Relaxed structures from a DFT study of N on O's site in amorphous InGaZnO4 (cooled at 270 K/ps)

They can include metastable forms and reference structures, such as a clean host or a free molecule. Learned potentials proposed many of the starting structures, and made any amorphous part.

A periodic cell (24 Ga, 24 In, 96 O and 24 Zn atoms), relaxed in HSE06:
168
Lattice="12.9055 0 0 0 12.9055 0 0 0 12.9055" pbc="T T T"
O 0.528 0.805 0.14
In 10.16 7.599 0.144
O 5.921 9.692 0.231
In 4.149 11.11 0.223
Zn 10.845 11.129 0.167
In 3.125 6.415 0.494
O 4.369 4.718 0.603
Ga 4.168 2.914 0.756
O 10.604 5.549 0.771
Zn 0.872 11.833 0.788
O 1.517 4.964 0.957
O 12.448 10.568 0.983
O 8.99 11.261 1.05
O 5.439 12.492 1.032
In 0.015 6.475 1.129
O 7.909 3.868 1.183
O 8.384 8.447 1.198
In 9.268 0.471 1.373
O 10.416 2.37 1.482
Ga 1.55 1.58 1.553
O 1.787 7.742 1.557
Zn 9.677 4.219 1.766
O 4.494 7.631 1.837
O 5.536 2.53 1.975
O 11.358 7.796 1.957
In 6.396 8.599 1.955
O 3.423 10.528 2.168
O 1.874 12.788 2.171
O 2.981 2.588 2.376
Ga 3.044 8.786 2.401
O 0.301 2.566 2.532
Ga 6.769 3.751 2.548
Zn 12.131 9.492 2.5
Zn 9.053 9.95 2.512
Zn 6.363 12.075 2.691
O 7.799 0.472 2.881
O 10.787 12.881 2.939
In 1.538 4.187 2.961
O 12.878 5.733 3.138
O 7.14 10.3 3.097
In 11.406 1.896 3.249
O 6.449 5.414 3.236
Zn 10.968 6.467 3.447
O 9.422 5.241 3.608
In 4.612 1.932 3.665
O 2.751 5.713 3.658
In 4.678 6.531 3.732
O 0.679 9.213 3.764
O 10.557 10.098 3.83
In 2.824 12.012 3.758
O 6.374 7.78 3.962
O 4.803 12.79 3.962
Ga 7.858 6.352 4.144
In 1.076 7.213 4.165
O 3.39 8.317 4.175
O 6.854 2.904 4.251
Ga 10.919 11.815 4.392
Ga 7.894 1.366 4.47
O 9.594 2.219 4.544
O 8.831 7.899 4.523
O 12.75 11.831 4.88
In 7.22 9.384 5.017
O 2.129 0.637 5.136
O 11.775 7.348 5.063
O 12.236 1.804 5.256
O 4.288 3.04 5.317
O 1.563 3.765 5.322
Ga 0.581 10.17 5.326
O 2.397 10.695 5.392
In 9.422 4.067 5.531
Ga 3.792 9.468 5.532
O 5.425 10.341 5.532
O 11.483 4.708 5.729
Zn 2.768 5.334 5.673
In 10.365 8.781 5.701
Zn 5.577 12.252 5.747
Ga 0.479 0.369 5.848
O 7.783 5.359 5.817
O 4.692 5.877 5.766
O 7.266 0.344 5.865
Ga 12.784 3.453 5.949
Zn 2.763 2.219 6.05
In 5.932 4.091 6.04
O 10.222 12.476 5.967
O 1.684 6.906 6.07
O 8.748 10.014 6.244
Zn 10.467 1.387 6.291
Ga 11.751 6.335 6.61
O 12.319 9.582 6.609
O 7.133 2.822 7.144
O 9.982 2.915 7.215
O 3.918 8.75 7.197
O 10.149 7.006 7.293
O 5.085 0.156 7.47
Zn 8.305 6.291 7.497
In 9.119 11.567 7.498
O 0.2 0.522 7.642
Ga 6.679 1.139 7.678
O 0.023 3.199 7.745
In 4.882 6.818 7.723
O 2.763 1.703 7.91
Zn 1.642 7.45 7.913
O 6.838 7.479 7.915
O 0.002 6.27 8.033
O 5.219 4.697 8.091
Zn 12.339 9.942 8.507
Ga 3.68 0.201 8.633
O 3.063 6.265 8.586
Ga 4.547 9.867 8.553
O 7.807 12.793 8.551
Ga 1.135 2.001 8.69
O 6.335 10.392 8.768
O 10.711 11.291 8.804
Zn 6.71 3.767 8.934
Ga 0.092 4.668 8.882
O 8.431 4.849 8.889
O 3.382 11.257 8.906
Zn 3.447 4.436 9.035
O 8.997 9.005 8.985
In 10.024 3.148 9.231
Ga 7.233 8.758 9.2
Zn 10.207 7.444 9.284
O 6.093 1.966 9.448
In 12.066 12.804 9.4
O 1.544 3.825 9.64
O 4.733 8.379 9.636
O 11.381 4.685 9.682
O 1.663 8.503 9.697
O 11.659 8.601 9.714
O 10.436 1.184 9.794
O 0.329 11.118 9.797
Ga 6.95 11.794 9.876
Zn 10.121 9.991 10.228
O 0.672 1.15 10.253
O 3.428 0.898 10.351
Zn 3.113 7.208 10.362
In 2.141 10.494 10.49
Ga 4.72 2.197 10.622
Ga 8.427 5.248 10.701
Zn 0.171 7.78 10.727
O 3.962 3.871 10.782
O 8.47 11.405 10.885
O 7.04 8.677 11.037
Zn 9.343 0.296 11.149
O 9.559 6.605 11.083
O 6.859 4.484 11.174
O 5.772 12.237 11.168
O 9.398 3.691 11.258
Ga 5.237 8.649 11.529
Ga 1.907 0.794 11.618
O 1.95 6.168 11.553
O 3.636 9.664 11.741
In 1.651 4.087 11.83
In 11.167 4.932 11.759
Zn 5.197 5.114 11.781
O 4.572 6.959 11.883
O 12.556 3.47 12.116
O 12.159 6.916 12.143
O 10.095 9.505 12.122
O 2.306 11.924 12.171
O 5.359 2.08 12.346
Zn 7.744 3.052 12.361
Ga 6.237 0.456 12.544
O 7.985 1.073 12.527
In 8.007 9.998 12.47
O 10.662 0.151 12.601
O 2.555 2.283 12.731
Zn 11.769 1.821 12.793

A periodic cell (24 Ga, 24 In, 96 O and 24 Zn atoms), relaxed in r2SCAN:
168
Lattice="12.9055 0 0 0 12.9055 0 0 0 12.9055" pbc="T T T"
O 10.727 0.14 -0.001
O 0.685 0.789 0.129
In 4.338 11.128 0.136
In 10.06 7.656 0.224
In 3.182 6.41 0.32
O 5.963 9.711 0.266
Zn 10.791 11.103 0.326
O 4.411 4.74 0.389
Ga 4.099 2.934 0.623
O 10.384 5.627 0.682
Zn 0.935 11.703 0.68
O 1.478 5.018 0.91
O 12.454 10.496 0.95
O 7.677 4.08 1.036
In 0.149 6.726 1.068
O 1.871 7.932 1.096
O 8.907 11.341 1.124
O 5.449 12.6 1.104
O 8.308 8.555 1.331
In 9.262 0.539 1.542
Zn 9.472 4.293 1.697
Ga 1.207 1.365 1.825
O 10.045 2.479 1.838
O 4.493 7.613 1.764
O 11.375 7.848 1.948
O 5.334 2.696 1.992
In 6.287 8.759 2.102
O 3.535 10.513 2.107
O 2.762 2.355 2.165
Ga 3.004 8.78 2.242
Ga 6.579 3.954 2.445
O 1.424 12.558 2.411
O 0.039 2.563 2.559
Zn 12.061 9.583 2.552
Zn 8.88 10.087 2.625
Zn 6.329 12.21 2.798
In 1.403 4.17 2.864
O 7.72 0.631 2.961
O 6.51 5.713 3.146
O 0.097 5.924 3.071
O 10.743 0.027 3.171
Zn 11.065 6.388 3.276
O 7.025 10.402 3.327
O 9.546 5.29 3.422
In 11.145 2.048 3.493
O 3.301 4.874 3.456
In 2.922 12.04 3.647
In 4.284 2.253 3.667
In 4.556 6.501 3.655
O 10.476 10.085 3.843
O 0.455 9.27 3.91
O 4.766 0.103 3.988
O 2.892 8.048 3.957
Ga 8.064 6.075 4.108
O 6.664 3.115 4.195
O 5.394 8.442 4.255
In 0.872 7.314 4.442
O 8.336 7.859 4.444
Ga 7.763 1.597 4.508
Ga 10.927 11.769 4.541
O 9.436 2.315 4.976
O 1.213 3.802 4.982
O 11.614 7.286 5.103
O 2.657 10.616 5.128
O 2.196 0.609 5.189
Ga 3.879 9.199 5.217
O 12.737 11.758 5.206
In 6.954 9.303 5.343
O 12.117 1.763 5.411
In 10.039 8.616 5.432
Ga 0.853 10.221 5.434
Zn 2.826 4.89 5.451
O 4.107 3.081 5.55
O 4.703 5.905 5.673
Zn 5.565 12.308 5.702
O 7.838 5.322 5.816
Ga 0.516 0.447 5.886
O 7.158 0.486 5.854
Ga 12.662 3.494 5.967
In 5.902 4.179 6
O 1.731 6.413 6
O 11.17 4.614 6.137
O 8.699 10.001 6.143
O 5.29 10.442 6.127
O 10.174 12.286 6.123
Zn 10.398 1.184 6.427
Zn 3.42 1.504 6.363
In 9.137 3.818 6.56
Ga 11.562 6.332 6.725
O 0.538 9.249 6.941
O 3.668 8.64 6.972
O 7.21 2.906 7.101
O 10.021 7.235 7.263
O 4.985 0.391 7.35
Zn 8.155 6.543 7.355
O 6.813 7.904 7.405
In 4.835 6.911 7.587
Zn 1.694 7.618 7.577
O 0.37 0.598 7.711
Ga 6.787 1.154 7.655
In 9.155 11.281 7.692
O 9.979 2.386 7.79
O 0.112 3.295 7.75
O 5.33 4.845 8.014
O 12.86 6.458 8.019
Ga 4.656 10.01 8.001
O 2.919 1.76 8.174
O 3.011 6.311 8.491
O 7.944 12.838 8.543
O 8.454 5.006 8.562
Zn 12.622 9.823 8.577
Ga 3.766 0.148 8.743
Ga 1.22 2.105 8.726
O 6.372 10.66 8.694
O 3.435 11.234 8.732
Ga 0.234 4.847 8.807
O 10.924 11.252 8.822
Zn 3.485 4.49 8.898
O 8.913 9.329 8.912
Zn 6.68 3.815 8.957
Ga 7.095 8.948 9.045
Zn 10.084 7.649 9.237
O 5.022 8.514 9.244
O 6.209 1.917 9.383
In 12.312 12.71 9.417
In 10.608 2.906 9.614
O 1.606 3.906 9.626
O 11.536 4.75 9.693
O 11.616 8.663 9.737
O 1.691 8.505 9.779
O 0.473 11.053 9.933
Ga 7.056 11.912 9.911
O 0.857 1.172 10.299
Zn 2.985 7.1 10.252
Zn 10.217 10.072 10.301
O 10.929 1.058 10.422
Ga 8.567 5.24 10.404
In 2.332 10.443 10.422
O 3.697 0.696 10.493
O 4.226 3.874 10.5
Ga 4.822 2.171 10.579
Zn 0.16 7.82 10.721
O 6.964 4.524 10.921
O 9.555 6.673 10.897
O 7.079 8.757 10.929
O 8.594 11.451 10.9
O 9.451 3.733 11.178
Ga 5.277 8.624 11.251
O 5.967 12.181 11.342
Zn 9.436 0.223 11.407
O 1.863 6.12 11.492
Zn 5.286 5.117 11.588
O 4.545 6.953 11.564
O 3.833 9.695 11.604
Ga 2.101 0.787 11.656
In 1.514 4.067 11.813
In 11.175 5.069 11.768
O 12.426 3.413 12.029
O 12.115 7.002 12.144
O 10.03 9.531 12.181
O 2.425 11.884 12.232
Zn 11.925 1.583 12.345
O 5.503 2.167 12.311
Zn 7.718 3.134 12.277
O 2.712 2.428 12.367
In 7.95 10.06 12.494
Ga 6.331 0.535 12.645
O 8.075 1.164 12.581

A periodic cell (24 Ga, 24 In, 1 N, 95 O and 24 Zn atoms, net moment 1 μB), relaxed in r2SCAN:
168
Lattice="12.9055 0 0 0 12.9055 0 0 0 12.9055" pbc="T T T"
O 0.511 0.801 0.134
Zn 10.853 11.134 0.14
In 10.155 7.608 0.154
O 5.912 9.713 0.236
In 4.134 11.119 0.24
In 3.109 6.417 0.525
O 4.377 4.718 0.623
Ga 4.178 2.91 0.774
O 10.638 5.532 0.791
Zn 0.854 11.833 0.79
O 1.517 4.94 0.953
O 12.451 10.548 0.953
In 12.883 6.426 1.133
O 9.003 11.255 1.052
O 5.42 12.518 1.055
O 7.908 3.875 1.162
O 8.382 8.452 1.205
In 9.271 0.466 1.363
Ga 1.558 1.577 1.536
O 10.417 2.369 1.453
O 1.748 7.713 1.634
Zn 9.68 4.207 1.757
O 4.466 7.64 1.842
O 5.561 2.505 1.981
O 11.342 7.798 1.978
In 6.379 8.607 1.961
O 1.902 12.78 2.14
O 3.44 10.521 2.202
O 2.992 2.58 2.382
Ga 3.011 8.789 2.441
O 0.308 2.556 2.52
Zn 12.119 9.502 2.488
Zn 9.059 9.948 2.521
Ga 6.788 3.737 2.552
Zn 6.355 12.064 2.701
O 7.799 0.454 2.883
O 10.813 12.871 2.906
In 1.54 4.17 2.98
O 12.839 5.688 3.143
O 7.142 10.304 3.102
In 11.407 1.902 3.24
O 6.441 5.4 3.234
Zn 10.923 6.459 3.442
O 9.389 5.23 3.591
In 4.611 1.909 3.671
O 2.752 5.693 3.659
In 4.67 6.514 3.733
O 0.689 9.254 3.729
O 10.561 10.098 3.826
In 2.819 12.003 3.764
O 6.368 7.773 3.968
O 4.823 12.766 3.974
Ga 7.844 6.361 4.139
In 1.016 7.218 4.129
O 3.403 8.309 4.209
O 6.901 2.907 4.268
Ga 10.947 11.818 4.373
Ga 7.908 1.339 4.476
O 9.61 2.189 4.535
O 8.84 7.903 4.516
O 12.783 11.834 4.851
O 11.755 7.342 5.041
In 7.215 9.38 5.033
O 2.152 0.661 5.123
O 12.248 1.793 5.253
O 4.296 3.034 5.319
Ga 0.589 10.157 5.327
O 1.558 3.783 5.358
O 2.398 10.704 5.426
In 9.367 4.04 5.516
Ga 3.793 9.476 5.556
O 5.426 10.351 5.552
O 11.445 4.679 5.688
Zn 2.729 5.386 5.699
In 10.367 8.803 5.711
Ga 0.501 0.364 5.839
O 7.764 5.383 5.824
O 4.686 5.878 5.777
Zn 5.589 12.254 5.761
O 7.299 0.322 5.894
Ga 12.765 3.447 5.96
In 5.928 4.104 6.042
O 10.252 12.473 5.956
Zn 2.76 2.246 6.061
N 1.764 7.06 6.087
Zn 10.488 1.379 6.298
O 8.735 10.02 6.267
Ga 11.696 6.302 6.573
O 12.284 9.609 6.595
O 7.149 2.837 7.149
O 9.967 2.901 7.204
O 3.936 8.762 7.225
O 10.143 7.003 7.298
O 5.09 0.164 7.473
Zn 8.302 6.311 7.499
In 9.093 11.616 7.481
O 0.225 0.495 7.639
Ga 6.677 1.161 7.694
In 4.875 6.819 7.739
O 12.858 3.167 7.764
O 2.768 1.725 7.916
O 0.094 6.21 7.856
O 6.835 7.496 7.907
Zn 1.689 7.558 7.939
O 5.208 4.687 8.112
Zn 12.334 9.916 8.498
Ga 3.68 0.214 8.637
O 3.06 6.28 8.637
Ga 4.569 9.89 8.566
O 7.811 12.841 8.59
Ga 1.119 1.994 8.682
Ga 0.097 4.684 8.846
O 6.366 10.405 8.765
O 10.692 11.272 8.794
Zn 6.715 3.778 8.944
O 8.429 4.868 8.889
O 3.389 11.271 8.921
Zn 3.436 4.433 9.025
O 9.015 8.952 9.008
In 10.035 3.173 9.218
Ga 7.242 8.754 9.215
Zn 10.222 7.396 9.304
In 12.056 12.788 9.399
O 6.075 1.983 9.453
O 1.543 3.832 9.612
O 11.372 4.786 9.636
O 4.742 8.406 9.664
O 1.68 8.505 9.705
O 11.696 8.54 9.69
O 10.438 1.196 9.782
O 0.308 11.091 9.799
Ga 6.947 11.809 9.889
Zn 10.136 9.974 10.215
O 0.662 1.147 10.253
O 3.423 0.908 10.36
Zn 3.131 7.206 10.392
In 2.136 10.493 10.504
Ga 4.702 2.221 10.628
Ga 8.41 5.255 10.71
Zn 0.21 7.754 10.749
O 3.921 3.893 10.807
O 8.475 11.41 10.88
Zn 9.34 0.301 11.122
O 9.553 6.6 11.111
O 7.045 8.66 11.056
O 6.84 4.471 11.163
O 5.753 12.223 11.186
O 9.398 3.694 11.251
Ga 1.899 0.794 11.617
O 1.91 6.208 11.563
Ga 5.233 8.657 11.551
In 11.168 4.944 11.743
In 1.669 4.091 11.812
Zn 5.195 5.117 11.799
O 3.602 9.634 11.787
O 4.568 6.955 11.9
O 12.555 3.46 12.069
O 12.142 6.936 12.147
O 10.107 9.511 12.104
O 2.298 11.927 12.174
O 5.372 2.101 12.345
Zn 7.73 3.039 12.351
O 7.984 1.068 12.514
In 8.008 10.006 12.469
O 10.665 0.148 12.57
Ga 6.228 0.459 12.553
O 2.559 2.271 12.743
Zn 11.761 1.822 12.759

A periodic cell (24 Ga, 24 In, 1 N, 95 O and 24 Zn atoms, net moment 1 μB), relaxed in HSE06:
168
Lattice="12.9055 0 0 0 12.9055 0 0 0 12.9055" pbc="T T T"
O 0.523 0.815 0.14
In 10.153 7.6 0.15
O 5.915 9.706 0.244
Zn 10.843 11.131 0.152
In 4.128 11.107 0.253
In 3.119 6.411 0.522
O 4.368 4.718 0.613
Ga 4.17 2.914 0.759
O 10.619 5.544 0.772
Zn 0.861 11.843 0.787
O 1.508 4.952 0.961
O 12.448 10.567 0.964
O 8.994 11.261 1.046
O 5.428 12.495 1.033
In 0.001 6.457 1.129
O 7.911 3.864 1.179
O 8.381 8.448 1.199
In 9.271 0.47 1.368
O 10.421 2.369 1.477
Ga 1.551 1.58 1.551
O 1.771 7.724 1.595
Zn 9.679 4.216 1.758
O 4.48 7.639 1.851
O 5.54 2.531 1.981
O 11.351 7.795 1.96
In 6.389 8.599 1.958
O 3.411 10.518 2.195
O 1.885 12.787 2.162
O 2.982 2.584 2.372
Ga 3.022 8.778 2.439
O 0.305 2.561 2.538
Zn 12.126 9.498 2.484
Zn 9.051 9.952 2.511
Ga 6.775 3.751 2.55
Zn 6.359 12.073 2.69
O 7.798 0.467 2.874
O 10.794 12.878 2.93
In 1.538 4.183 2.965
O 12.856 5.715 3.136
O 7.14 10.301 3.095
In 11.408 1.894 3.247
O 6.447 5.415 3.229
Zn 10.938 6.464 3.435
O 9.402 5.235 3.6
O 2.762 5.695 3.647
In 4.602 1.924 3.658
In 4.679 6.524 3.735
O 0.676 9.224 3.744
O 10.555 10.099 3.823
In 2.816 12.009 3.764
O 6.375 7.78 3.963
O 4.801 12.786 3.96
Ga 7.851 6.354 4.144
In 1.014 7.209 4.159
O 3.405 8.309 4.207
O 6.881 2.913 4.255
Ga 10.932 11.814 4.385
Ga 7.897 1.357 4.464
O 9.6 2.203 4.538
O 8.831 7.9 4.524
O 12.763 11.826 4.867
In 7.219 9.387 5.015
O 2.132 0.641 5.133
O 11.746 7.331 5.06
O 12.24 1.794 5.255
O 4.293 3.026 5.312
O 1.555 3.772 5.339
Ga 0.582 10.155 5.322
O 2.395 10.692 5.402
In 9.386 4.044 5.52
Ga 3.802 9.479 5.548
O 5.431 10.355 5.523
O 11.452 4.676 5.707
Zn 2.749 5.36 5.672
In 10.363 8.795 5.694
Zn 5.579 12.262 5.747
Ga 0.483 0.359 5.845
O 7.774 5.363 5.819
O 4.701 5.871 5.765
O 7.276 0.341 5.867
Ga 12.773 3.443 5.955
In 5.925 4.089 6.036
O 10.233 12.474 5.961
Zn 2.76 2.226 6.051
N 1.769 7.03 6.096
O 8.74 10.014 6.25
Zn 10.474 1.386 6.291
Ga 11.684 6.299 6.595
O 12.281 9.604 6.588
O 7.131 2.825 7.139
O 9.963 2.906 7.213
O 3.966 8.765 7.212
O 10.13 6.993 7.308
O 5.09 0.158 7.473
Zn 8.288 6.286 7.503
In 9.113 11.583 7.484
O 0.206 0.503 7.641
Ga 6.681 1.145 7.682
In 4.875 6.811 7.724
O 12.894 3.17 7.754
O 2.76 1.7 7.907
O 0.08 6.203 7.878
O 6.826 7.466 7.945
Zn 1.683 7.523 7.963
O 5.206 4.687 8.089
Zn 12.32 9.94 8.494
Ga 3.685 0.208 8.637
Ga 4.569 9.885 8.571
O 7.817 12.808 8.555
Ga 1.13 1.99 8.686
O 3.084 6.29 8.65
O 6.36 10.398 8.769
O 10.7 11.287 8.8
Zn 6.707 3.769 8.928
Ga 0.101 4.669 8.852
O 8.427 4.845 8.896
O 3.388 11.265 8.918
Zn 3.445 4.445 9.043
O 8.992 8.975 9.002
In 10.043 3.162 9.225
Ga 7.225 8.749 9.222
Zn 10.2 7.424 9.3
O 6.09 1.974 9.45
In 12.065 12.796 9.398
O 1.546 3.829 9.624
O 11.387 4.743 9.651
O 4.742 8.414 9.672
O 1.67 8.51 9.731
O 11.671 8.572 9.688
O 10.449 1.194 9.791
O 0.323 11.106 9.791
Ga 6.964 11.8 9.877
Zn 10.113 9.985 10.22
O 0.672 1.144 10.251
O 3.429 0.909 10.352
Zn 3.129 7.22 10.407
In 2.143 10.507 10.499
Ga 4.72 2.208 10.627
Ga 8.422 5.241 10.707
O 3.955 3.879 10.795
Zn 0.172 7.802 10.751
O 8.48 11.409 10.886
Zn 9.348 0.304 11.141
O 9.556 6.595 11.099
O 7.042 8.679 11.061
O 9.411 3.691 11.25
O 6.856 4.481 11.187
O 5.778 12.241 11.159
Ga 1.908 0.803 11.618
O 1.947 6.177 11.58
Ga 5.234 8.666 11.555
In 11.171 4.946 11.745
In 1.657 4.093 11.824
Zn 5.197 5.123 11.794
O 3.615 9.664 11.774
O 4.576 6.968 11.911
O 12.554 3.476 12.086
O 12.153 6.928 12.148
O 10.098 9.501 12.114
O 2.301 11.934 12.174
O 5.36 2.081 12.349
Zn 7.741 3.046 12.361
Ga 6.232 0.452 12.542
O 7.983 1.071 12.524
In 8.008 10.002 12.473
O 10.663 0.155 12.594
O 2.554 2.288 12.731
Zn 11.767 1.831 12.784

A periodic cell (24 Ga, 24 In, 1 N, 95 O and 24 Zn atoms, charge -1), relaxed in r2SCAN:
168
Lattice="12.9055 0 0 0 12.9055 0 0 0 12.9055" pbc="T T T"
O 0.525 0.776 0.125
In 10.171 7.595 0.084
O 5.91 9.684 0.235
In 4.139 11.091 0.234
Zn 10.836 11.126 0.167
In 3.151 6.418 0.514
O 4.419 4.706 0.625
O 10.561 5.546 0.749
Ga 4.19 2.9 0.776
Zn 0.863 11.818 0.79
O 1.57 4.95 0.958
O 12.437 10.566 0.983
In 0.03 6.467 1.072
O 8.976 11.261 1.065
O 5.429 12.492 1.051
O 7.87 3.895 1.156
O 8.365 8.438 1.21
In 9.256 0.472 1.379
Ga 1.572 1.57 1.53
O 10.386 2.385 1.456
O 1.764 7.749 1.542
Zn 9.645 4.223 1.752
O 4.45 7.632 1.878
O 11.36 7.807 1.887
O 5.567 2.482 1.979
In 6.364 8.587 1.978
O 1.92 12.773 2.132
O 3.451 10.505 2.209
O 3.002 2.582 2.387
O 0.304 2.548 2.483
Ga 2.974 8.782 2.459
Zn 12.104 9.485 2.501
Zn 9.039 9.923 2.52
Ga 6.763 3.749 2.554
Zn 6.363 12.072 2.711
O 7.802 0.468 2.916
O 10.806 12.896 2.905
In 1.531 4.176 2.97
O 12.835 5.706 3.068
O 7.12 10.297 3.108
In 11.398 1.93 3.23
O 6.417 5.406 3.26
Zn 10.937 6.476 3.373
O 9.395 5.257 3.58
In 4.625 1.915 3.685
O 2.704 5.729 3.685
O 0.723 9.265 3.703
In 4.628 6.508 3.776
O 10.545 10.102 3.806
In 2.822 12 3.764
O 6.306 7.777 4.006
O 4.821 12.761 3.974
Ga 7.827 6.358 4.154
In 0.991 7.217 4.167
O 3.322 8.293 4.243
O 6.858 2.913 4.265
Ga 10.919 11.818 4.356
Ga 7.917 1.39 4.496
O 9.607 2.27 4.533
O 8.775 7.92 4.516
O 11.695 7.425 4.907
O 12.75 11.844 4.861
In 7.19 9.382 5.043
O 2.134 0.632 5.129
O 12.243 1.838 5.23
O 1.601 3.691 5.229
Ga 0.572 10.169 5.307
O 4.353 2.939 5.397
O 2.383 10.71 5.43
In 9.521 4.157 5.533
Ga 3.774 9.481 5.557
O 5.404 10.356 5.578
O 11.563 4.806 5.735
In 10.334 8.753 5.727
Ga 0.47 0.394 5.829
Zn 2.598 5.4 5.75
O 7.798 5.383 5.836
O 4.582 5.838 5.808
Zn 5.586 12.268 5.761
O 7.29 0.346 5.893
Ga 12.814 3.502 5.905
O 10.218 12.509 5.921
Zn 2.755 2.22 6.059
In 5.947 4.096 6.065
N 1.161 6.686 6.192
O 8.734 10.039 6.24
Zn 10.492 1.408 6.269
Ga 12.131 6.472 6.547
O 12.306 9.586 6.591
O 7.177 2.832 7.184
O 10.056 2.943 7.186
O 10.327 7.014 7.237
O 3.894 8.72 7.206
O 5.094 0.149 7.487
Zn 8.432 6.341 7.481
In 9.098 11.626 7.461
O 0.139 0.602 7.617
Ga 6.672 1.16 7.704
O 0.155 3.315 7.694
In 4.907 6.8 7.746
O 2.756 1.675 7.913
Zn 1.641 7.46 7.915
O 6.886 7.473 7.872
O 5.23 4.68 8.125
O 12.828 6.458 8.538
Zn 12.342 9.969 8.476
Ga 3.672 0.182 8.637
O 3.07 6.259 8.599
Ga 4.553 9.848 8.55
O 7.8 12.819 8.581
Ga 1.129 2.035 8.687
O 6.35 10.379 8.754
O 10.693 11.308 8.768
Ga 0.113 4.707 8.935
O 8.465 4.872 8.861
O 3.395 11.24 8.91
Zn 6.727 3.784 8.97
O 9.03 8.971 8.95
Zn 3.441 4.434 9.051
In 9.954 3.121 9.212
Zn 10.33 7.452 9.204
Ga 7.265 8.741 9.183
In 12.044 12.821 9.386
O 6.096 1.968 9.468
O 4.767 8.347 9.625
O 1.562 3.797 9.679
O 11.404 4.501 9.721
O 1.704 8.505 9.682
O 0.363 11.163 9.715
O 10.386 1.165 9.788
O 11.652 8.719 9.763
Ga 6.941 11.783 9.876
O 0.656 1.163 10.248
Zn 10.106 10.006 10.212
O 3.428 0.882 10.364
Zn 3.12 7.205 10.369
Zn 0.147 7.609 10.525
In 2.122 10.46 10.489
Ga 4.712 2.194 10.627
Ga 8.44 5.277 10.679
O 3.958 3.869 10.807
O 8.468 11.393 10.878
O 9.597 6.62 11.022
O 7.061 8.668 11.028
Zn 9.324 0.283 11.148
O 6.85 4.502 11.11
O 5.763 12.208 11.184
O 9.349 3.683 11.266
Ga 5.256 8.642 11.525
Ga 1.895 0.771 11.606
O 1.985 6.16 11.559
O 3.645 9.637 11.736
In 1.677 4.07 11.848
In 11.167 4.875 11.76
Zn 5.208 5.109 11.787
O 4.606 6.951 11.899
O 12.172 6.85 12.065
O 10.08 9.52 12.118
O 12.581 3.446 12.202
O 2.294 11.895 12.166
O 5.39 2.09 12.343
Zn 7.713 3.051 12.343
O 7.981 1.065 12.527
In 7.996 9.997 12.485
O 10.659 0.143 12.591
Ga 6.233 0.443 12.554
O 2.579 2.243 12.748
Zn 11.767 1.798 12.792
